Relaxed structures from a DFT study of H at the coincidence interface of Mo(110) with O-terminated α-quartz SiO2(0001)

They can include metastable forms and reference structures, such as a clean host or a free molecule. Learned potentials proposed many of the starting structures, and made any amorphous part.

A slab (HMo101O72Si30, net moment 3.5 μB), relaxed in r2SCAN with the first 35 atoms held:
204
Lattice="-5.4572 7.7176 0 -11.8239 -5.1451 0 0 0 35.64" pbc="T T F"
Si -12.531 -2.792 15.338
Si -7.523 -2.19 15.453
Si -14.877 1.474 15.468
Si -10.098 1.715 15.466
Si -5.642 1.717 15.479
Si -8.305 5.784 15.452
O -11.284 -2.181 16.149
O -13.486 1.748 16.289
O -7.02 1.66 16.337
O -9.639 5.588 16.342
O -8.462 -3.113 16.423
O -1.855 1.932 16.425
O -6.837 -1.115 16.478
O -10.925 0.724 16.47
O -9.459 2.805 16.505
O -16.039 1.476 16.639
O -4.506 1.902 16.625
O -7.241 6.363 16.605
Mo -7.851 2.904 17.947
Mo -13.236 3.101 17.922
Mo -7.103 0.399 17.982
Mo -1.542 0.508 18.017
Mo -12.432 0.595 17.952
Mo -11.426 -2.147 18.101
Mo -5.852 -2.061 18.081
Mo -5.995 5.548 18.121
Mo -8.857 -2.112 18.238
Mo -9.684 0.322 18.194
Mo -16.141 3.01 18.227
Mo -5.123 3.145 18.238
Mo -2.332 3.076 18.17
Mo -10.656 3.222 18.189
Mo -8.697 5.745 18.187
Mo -15.092 0.411 18.263
Mo -4.177 0.569 18.258
O -3.89 0.284 6.49
O -6.859 4.259 6.542
O -13.831 -0.554 6.609
O -9.394 -0.783 6.691
O -11.232 -4.004 6.813
O -12.024 2.919 6.925
O -3.338 3.761 7.01
O -8.002 1.274 7.316
O -9.921 -3.287 7.415
O -9.96 5.657 7.544
O -5.913 -2.206 7.767
Si -3.978 -0.501 7.882
Si -8.972 0.088 7.991
O -8.26 2.531 7.99
Si -6.902 3.515 7.963
Si -13.983 -1.161 8.095
Si -11.828 3.931 8.133
Si -10.668 -4.453 8.261
O -5.564 2.69 8.344
O -15.461 1.844 8.548
O -13.082 -2.359 8.65
O -2.565 -0.825 8.639
O -10.206 0.74 8.814
O -4.873 0.25 9.015
O -13.187 4.335 8.97
O -8.113 -0.749 9.074
O -10.798 3.3 9.224
O -7.202 4.451 9.26
O -14.231 -0.261 9.405
O -11.472 -4.1 9.622
Si -5.306 1.69 9.576
Si -7.91 5.781 9.807
Si -7.825 -2.079 9.922
Si -15.124 0.99 9.876
Si -10.45 1.89 9.911
Si -12.438 -2.868 10.034
O -9.353 5.403 10.411
O -6.638 1.545 10.457
O -4.189 2.332 10.562
O -4.63 5.59 10.606
O -6.483 -1.938 10.797
O -11.573 -1.733 10.806
O -11.695 1.45 10.848
O -14.292 1.871 10.943
O -9.183 2.039 10.902
O -9.023 -2.299 10.974
O -1.719 1.794 11.103
O -7.07 6.389 11.052
Si -5.055 -2.097 11.48
Si -7.754 1.778 11.564
Si -3.103 2.328 11.738
Si -5.653 6.101 11.74
Si -10.323 -1.903 11.812
Si -12.938 1.744 11.807
O -4.791 -0.741 12.314
O -16.898 2.283 12.416
O -2.978 3.818 12.37
O -7.731 0.447 12.496
O -7.444 3.039 12.533
O -10.475 4.389 12.547
O -12.764 3.137 12.631
O -10.129 -0.535 12.664
O -10.542 -3.061 12.904
O -13.063 0.55 12.896
O -3.477 1.389 12.995
O -5.822 5.045 12.951
Si -13.954 -0.615 13.542
Si -8.8 -0.183 13.512
Si -4.158 0.046 13.538
Si -11.521 3.65 13.52
Si -10.945 -4.451 13.56
Si -6.674 3.886 13.647
O -8.306 -1.534 14.227
O -13.037 -1.718 14.264
O -3.034 -0.809 14.323
O -10.913 2.356 14.258
O -15.162 2.643 14.403
O -5.639 2.991 14.503
O -12.146 -4.182 14.612
O -5.335 0.403 14.607
O -14.885 0.048 14.709
O -8.981 0.843 14.735
O -7.734 4.464 14.744
O -11.862 4.625 14.754
Mo -11.515 1.794 20.225
Mo -8.726 1.764 20.244
Mo -12.399 -3.368 20.34
Mo -9.657 -3.391 20.313
Mo -13.25 -0.813 20.318
Mo -10.596 -0.783 20.33
Mo -7.819 -0.831 20.332
Mo -5.132 -0.787 20.291
Mo -14.178 1.759 20.282
Mo -6.049 1.795 20.288
Mo -3.265 1.769 20.312
Mo -9.641 4.335 20.301
Mo -12.407 4.378 20.337
Mo -6.947 4.354 20.297
Mo -4.183 4.353 20.349
Mo -5.146 6.932 20.296
Mo -2.355 -0.798 20.37
Mo -8.761 -2.072 22.546
Mo -6.011 -2.096 22.533
Mo -15.113 0.492 22.546
Mo -12.377 0.491 22.548
Mo -9.67 0.497 22.514
Mo -6.936 0.482 22.536
Mo -5.111 3.046 22.55
Mo -13.289 3.059 22.534
Mo -10.552 3.053 22.524
Mo -7.839 3.056 22.531
Mo -8.755 5.637 22.541
Mo -11.47 -2.102 22.57
Mo -4.206 0.487 22.555
Mo -1.474 0.487 22.556
Mo -16.017 3.053 22.555
Mo -2.375 3.068 22.563
Mo -6.016 5.621 22.564
Mo -12.388 4.341 24.749
Mo -12.384 -3.371 24.796
Mo -9.653 -3.382 24.79
Mo -13.297 -0.803 24.775
Mo -10.564 -0.805 24.79
Mo -7.838 -0.803 24.754
Mo -5.106 -0.801 24.768
Mo -2.377 -0.793 24.793
Mo -14.206 1.769 24.778
Mo -11.478 1.768 24.755
Mo -8.749 1.767 24.762
Mo -6.021 1.777 24.76
Mo -3.289 1.773 24.786
Mo -9.656 4.343 24.759
Mo -6.933 4.35 24.763
Mo -4.194 4.343 24.788
Mo -5.106 6.922 24.781
Mo -11.484 -2.081 27.046
Mo -8.748 -2.099 27.026
Mo -6.021 -2.089 26.998
Mo -15.114 0.488 26.991
Mo -12.385 0.489 27.015
Mo -9.664 0.496 26.991
Mo -6.926 0.481 27
Mo -4.209 0.5 27.014
Mo -1.463 0.487 27.038
Mo -13.285 3.042 26.994
Mo -2.362 3.047 27.046
Mo -16.04 3.075 27.047
Mo -10.57 3.068 26.998
Mo -7.835 3.051 27.007
Mo -5.116 3.069 26.999
Mo -8.739 5.639 27.023
Mo -6.008 5.631 27.012
Mo -9.584 -3.322 29.129
Mo -10.594 -0.81 29.144
Mo -7.793 -0.774 29.112
Mo -5.146 -0.838 29.134
Mo -2.409 -0.824 29.082
Mo -13.346 -0.704 29.115
Mo -14.179 1.768 29.143
Mo -11.471 1.793 29.134
Mo -8.772 1.753 29.117
Mo -6.008 1.767 29.132
Mo -3.372 1.75 29.103
Mo -12.397 4.343 29.133
Mo -9.659 4.345 29.131
Mo -6.931 4.298 29.136
Mo -4.235 4.362 29.143
Mo -5.081 6.821 29.11
H -10.636 -2.274 30.319

A slab (HMo100O72Si30, net moment 3.5 μB), relaxed in r2SCAN with the first 35 atoms held:
203
Lattice="-5.4572 7.7176 0 -11.8239 -5.1451 0 0 0 35.64" pbc="T T F"
Si -12.531 -2.792 15.338
Si -7.523 -2.19 15.453
Si -14.877 1.474 15.468
Si -10.098 1.715 15.466
Si -5.642 1.717 15.479
Si -8.305 5.784 15.452
O -11.284 -2.181 16.149
O -13.486 1.748 16.289
O -7.02 1.66 16.337
O -9.639 5.588 16.342
O -8.462 -3.113 16.423
O -1.855 1.932 16.425
O -6.837 -1.115 16.478
O -10.925 0.724 16.47
O -9.459 2.805 16.505
O -16.039 1.476 16.639
O -4.506 1.902 16.625
O -7.241 6.363 16.605
Mo -7.851 2.904 17.947
Mo -13.236 3.101 17.922
Mo -7.103 0.399 17.982
Mo -1.542 0.508 18.017
Mo -12.432 0.595 17.952
Mo -11.426 -2.147 18.101
Mo -5.852 -2.061 18.081
Mo -5.995 5.548 18.121
Mo -8.857 -2.112 18.238
Mo -9.684 0.322 18.194
Mo -16.141 3.01 18.227
Mo -5.123 3.145 18.238
Mo -2.332 3.076 18.17
Mo -10.656 3.222 18.189
Mo -8.697 5.745 18.187
Mo -15.092 0.411 18.263
Mo -4.177 0.569 18.258
O -3.887 0.283 6.49
O -6.859 4.258 6.543
O -13.824 -0.55 6.608
O -9.4 -0.78 6.69
O -11.23 -4.001 6.814
O -12.019 2.915 6.927
O -3.332 3.765 7.003
O -8.007 1.275 7.313
O -9.918 -3.286 7.418
O -9.956 5.656 7.546
O -5.91 -2.208 7.766
Si -3.975 -0.501 7.883
Si -8.973 0.088 7.99
O -8.261 2.531 7.992
Si -6.903 3.515 7.964
Si -13.981 -1.158 8.093
Si -11.823 3.93 8.134
Si -10.667 -4.451 8.262
O -5.564 2.69 8.344
O -15.461 1.845 8.549
O -13.082 -2.357 8.649
O -2.562 -0.825 8.641
O -10.204 0.738 8.819
O -4.87 0.25 9.016
O -13.183 4.332 8.971
O -8.11 -0.752 9.068
O -10.794 3.3 9.225
O -7.203 4.449 9.262
O -14.232 -0.261 9.404
O -11.474 -4.099 9.623
Si -5.307 1.69 9.577
Si -7.911 5.78 9.809
Si -7.825 -2.08 9.92
Si -15.125 0.991 9.876
Si -10.449 1.889 9.914
Si -12.439 -2.867 10.034
O -9.355 5.406 10.41
O -6.642 1.542 10.453
O -4.194 2.333 10.565
O -4.631 5.591 10.607
O -6.486 -1.936 10.799
O -11.576 -1.733 10.809
O -11.697 1.451 10.848
O -14.293 1.871 10.945
O -9.184 2.038 10.908
O -9.027 -2.3 10.967
O -1.723 1.794 11.101
O -7.072 6.386 11.055
Si -5.056 -2.096 11.48
Si -7.753 1.78 11.565
Si -3.105 2.329 11.738
Si -5.653 6.102 11.741
Si -10.322 -1.903 11.81
Si -12.938 1.745 11.808
O -4.792 -0.739 12.313
O -16.899 2.286 12.413
O -2.978 3.819 12.37
O -7.727 0.451 12.499
O -7.438 3.043 12.529
O -10.475 4.391 12.548
O -12.764 3.137 12.632
O -10.125 -0.534 12.661
O -10.539 -3.06 12.905
O -13.062 0.551 12.897
O -3.477 1.39 12.997
O -5.819 5.049 12.956
Si -13.953 -0.615 13.542
Si -8.799 -0.183 13.512
Si -4.158 0.046 13.539
Si -11.521 3.651 13.521
Si -10.945 -4.45 13.559
Si -6.672 3.888 13.648
O -8.304 -1.535 14.226
O -13.036 -1.719 14.263
O -3.034 -0.809 14.323
O -10.911 2.357 14.257
O -15.162 2.642 14.402
O -5.639 2.991 14.503
O -12.145 -4.182 14.612
O -5.335 0.403 14.608
O -14.885 0.047 14.71
O -8.981 0.841 14.736
O -7.734 4.464 14.744
O -11.862 4.624 14.756
Mo -11.517 1.795 20.227
Mo -8.725 1.766 20.245
Mo -12.399 -3.367 20.342
Mo -9.658 -3.391 20.313
Mo -13.251 -0.812 20.318
Mo -10.595 -0.781 20.329
Mo -7.819 -0.83 20.33
Mo -5.131 -0.786 20.291
Mo -14.178 1.759 20.282
Mo -6.049 1.794 20.288
Mo -3.265 1.77 20.313
Mo -9.64 4.335 20.3
Mo -12.405 4.379 20.338
Mo -6.946 4.357 20.297
Mo -5.144 6.932 20.296
Mo -2.355 -0.796 20.371
Mo -4.182 4.351 20.351
Mo -8.764 -2.068 22.543
Mo -6.015 -2.098 22.527
Mo -12.376 0.494 22.542
Mo -9.671 0.495 22.512
Mo -6.93 0.478 22.536
Mo -5.11 3.046 22.549
Mo -13.29 3.059 22.534
Mo -10.552 3.055 22.522
Mo -7.84 3.052 22.532
Mo -8.76 5.639 22.543
Mo -11.476 -2.099 22.57
Mo -15.109 0.489 22.55
Mo -4.205 0.489 22.559
Mo -1.475 0.488 22.555
Mo -16.018 3.055 22.554
Mo -2.375 3.065 22.573
Mo -6.015 5.619 22.567
Mo -11.477 1.766 24.749
Mo -8.749 1.773 24.746
Mo -12.384 4.348 24.74
Mo -9.662 4.346 24.749
Mo -12.384 -3.374 24.803
Mo -9.658 -3.38 24.778
Mo -13.302 -0.813 24.793
Mo -10.573 -0.802 24.785
Mo -7.839 -0.798 24.751
Mo -5.102 -0.787 24.783
Mo -2.377 -0.791 24.788
Mo -14.203 1.768 24.774
Mo -6.018 1.779 24.763
Mo -3.293 1.777 24.804
Mo -4.193 4.338 24.792
Mo -6.927 4.351 24.762
Mo -5.104 6.922 24.783
Mo -11.498 -2.096 27.044
Mo -8.748 -2.097 27.002
Mo -6.017 -2.073 27.003
Mo -15.115 0.484 26.991
Mo -12.39 0.498 27.016
Mo -9.663 0.477 27.008
Mo -6.93 0.498 26.999
Mo -4.19 0.496 27.026
Mo -1.487 0.483 27.026
Mo -16.039 3.072 27.031
Mo -13.292 3.06 26.99
Mo -10.566 3.069 27.002
Mo -7.841 3.052 26.984
Mo -5.106 3.052 27.013
Mo -8.73 5.629 27.012
Mo -6.014 5.633 26.985
Mo -2.363 3.029 27.07
Mo -9.589 -3.351 29.094
Mo -2.393 -0.936 29.06
Mo -7.826 -0.798 29.111
Mo -5.172 -0.836 29.086
Mo -10.511 -0.741 29.091
Mo -13.258 -0.645 29.098
Mo -14.16 1.796 29.128
Mo -11.477 1.838 29.125
Mo -8.71 1.774 29.134
Mo -6.077 1.758 29.094
H -2.74 3.128 29.106
Mo -9.647 4.304 29.121
Mo -6.954 4.328 29.134
Mo -12.406 4.363 29.14
Mo -4.277 4.44 29.101
Mo -5.064 6.829 29.111

A slab (HMo101O72Si30, net moment 3.5 μB), relaxed in r2SCAN with the first 35 atoms held:
204
Lattice="-5.4572 7.7176 0 -11.8239 -5.1451 0 0 0 35.64" pbc="T T F"
Si -12.531 -2.792 15.338
Si -7.523 -2.19 15.453
Si -14.877 1.474 15.468
Si -10.098 1.715 15.466
Si -5.642 1.717 15.479
Si -8.305 5.784 15.452
O -11.284 -2.181 16.149
O -13.486 1.748 16.289
O -7.02 1.66 16.337
O -9.639 5.588 16.342
O -8.462 -3.113 16.423
O -1.855 1.932 16.425
O -6.837 -1.115 16.478
O -10.925 0.724 16.47
O -9.459 2.805 16.505
O -16.039 1.476 16.639
O -4.506 1.902 16.625
O -7.241 6.363 16.605
Mo -7.851 2.904 17.947
Mo -13.236 3.101 17.922
Mo -7.103 0.399 17.982
Mo -1.542 0.508 18.017
Mo -12.432 0.595 17.952
Mo -11.426 -2.147 18.101
Mo -5.852 -2.061 18.081
Mo -5.995 5.548 18.121
Mo -8.857 -2.112 18.238
Mo -9.684 0.322 18.194
Mo -16.141 3.01 18.227
Mo -5.123 3.145 18.238
Mo -2.332 3.076 18.17
Mo -10.656 3.222 18.189
Mo -8.697 5.745 18.187
Mo -15.092 0.411 18.263
Mo -4.177 0.569 18.258
O -3.883 0.286 6.49
O -6.859 4.261 6.543
O -13.824 -0.553 6.609
O -9.393 -0.78 6.69
O -11.232 -4.002 6.814
O -12.016 2.921 6.923
O -3.333 3.763 7.004
O -8.003 1.275 7.316
O -9.921 -3.287 7.418
O -9.956 5.66 7.542
O -5.909 -2.204 7.77
Si -3.973 -0.498 7.883
Si -8.971 0.088 7.991
O -8.26 2.532 7.991
Si -6.903 3.517 7.964
Si -13.982 -1.16 8.093
Si -11.823 3.933 8.133
Si -10.669 -4.452 8.262
O -5.564 2.692 8.345
O -15.461 1.845 8.548
O -2.562 -0.823 8.642
O -13.083 -2.359 8.65
O -10.204 0.739 8.816
O -4.87 0.252 9.014
O -13.183 4.334 8.969
O -8.112 -0.75 9.072
O -10.795 3.3 9.225
O -7.203 4.451 9.262
O -14.233 -0.262 9.404
O -11.474 -4.101 9.623
Si -5.306 1.691 9.577
Si -7.911 5.781 9.809
Si -7.825 -2.08 9.921
Si -15.125 0.99 9.876
Si -10.449 1.89 9.912
Si -12.439 -2.868 10.035
O -9.355 5.406 10.409
O -6.64 1.543 10.455
O -4.191 2.333 10.564
O -4.632 5.591 10.606
O -6.486 -1.937 10.8
O -11.575 -1.733 10.807
O -11.696 1.451 10.847
O -14.293 1.87 10.944
O -9.184 2.038 10.906
O -9.026 -2.302 10.969
O -1.721 1.794 11.103
O -7.072 6.387 11.056
Si -5.056 -2.096 11.48
Si -7.753 1.779 11.565
Si -3.104 2.328 11.739
Si -5.653 6.102 11.741
Si -10.323 -1.904 11.81
Si -12.938 1.744 11.807
O -4.792 -0.74 12.314
O -16.898 2.285 12.414
O -2.978 3.819 12.37
O -7.728 0.449 12.498
O -7.441 3.042 12.53
O -10.475 4.39 12.547
O -12.764 3.137 12.631
O -10.126 -0.534 12.661
O -10.541 -3.06 12.905
O -13.062 0.55 12.896
O -3.478 1.39 12.997
O -5.82 5.047 12.954
Si -13.953 -0.615 13.542
Si -8.799 -0.183 13.512
Si -4.158 0.046 13.539
Si -11.521 3.65 13.52
Si -10.945 -4.451 13.559
Si -6.673 3.888 13.648
O -8.305 -1.534 14.227
O -13.036 -1.718 14.264
O -3.034 -0.809 14.323
O -10.913 2.357 14.258
O -15.162 2.643 14.402
O -5.639 2.991 14.503
O -12.146 -4.182 14.612
O -5.335 0.403 14.608
O -14.885 0.048 14.709
O -8.981 0.842 14.735
O -7.734 4.464 14.744
O -11.862 4.625 14.754
Mo -11.515 1.796 20.226
Mo -8.725 1.765 20.245
Mo -12.398 -3.367 20.34
Mo -9.655 -3.391 20.313
Mo -13.25 -0.811 20.318
Mo -10.595 -0.781 20.331
Mo -7.818 -0.83 20.333
Mo -5.132 -0.786 20.291
Mo -14.177 1.759 20.282
Mo -6.05 1.795 20.289
Mo -3.265 1.77 20.312
Mo -9.641 4.336 20.302
Mo -12.406 4.378 20.336
Mo -6.946 4.356 20.296
Mo -4.183 4.353 20.349
Mo -5.144 6.934 20.295
Mo -2.355 -0.797 20.371
Mo -8.76 -2.071 22.545
Mo -6.011 -2.094 22.535
Mo -15.111 0.492 22.545
Mo -12.377 0.492 22.548
Mo -9.672 0.497 22.514
Mo -6.934 0.483 22.536
Mo -13.286 3.06 22.535
Mo -10.553 3.055 22.523
Mo -7.842 3.055 22.534
Mo -8.756 5.638 22.541
Mo -11.471 -2.101 22.568
Mo -4.206 0.489 22.554
Mo -1.475 0.487 22.556
Mo -5.11 3.048 22.55
Mo -16.017 3.053 22.554
Mo -2.374 3.068 22.563
Mo -6.016 5.62 22.566
Mo -12.382 -3.37 24.794
Mo -9.65 -3.381 24.781
Mo -13.299 -0.801 24.777
Mo -10.564 -0.803 24.787
Mo -7.841 -0.796 24.756
Mo -5.106 -0.798 24.768
Mo -2.378 -0.791 24.792
Mo -14.204 1.771 24.78
Mo -11.473 1.768 24.761
Mo -8.749 1.774 24.758
Mo -6.02 1.779 24.762
Mo -3.289 1.777 24.787
Mo -12.388 4.342 24.75
Mo -9.656 4.345 24.762
Mo -4.193 4.343 24.792
Mo -6.932 4.353 24.76
Mo -5.103 6.922 24.781
Mo -11.483 -2.087 27.032
Mo -8.74 -2.1 27.01
Mo -6.023 -2.08 26.998
Mo -15.115 0.489 27.004
Mo -12.391 0.489 27.012
Mo -9.665 0.476 27.02
Mo -6.928 0.489 27.004
Mo -4.206 0.504 27.015
Mo -1.454 0.488 27.036
Mo -7.835 3.049 27.008
Mo -16.04 3.076 27.036
Mo -13.288 3.059 26.994
Mo -10.573 3.071 27.006
Mo -5.123 3.071 26.996
Mo -8.739 5.64 27.024
Mo -6.014 5.631 27.01
Mo -2.353 3.043 27.052
Mo -9.586 -3.345 29.099
Mo -10.551 -0.769 29.087
Mo -7.788 -0.764 29.131
Mo -5.159 -0.837 29.133
Mo -2.403 -0.823 29.088
Mo -13.283 -0.701 29.115
Mo -3.366 1.732 29.088
Mo -11.47 1.811 29.128
Mo -8.742 1.773 29.133
Mo -6.002 1.782 29.134
Mo -12.41 4.342 29.137
Mo -6.922 4.311 29.144
Mo -9.664 4.354 29.128
Mo -5.126 6.856 29.102
Mo -14.184 1.776 29.163
Mo -4.244 4.381 29.156
H -14.616 0.121 30.26
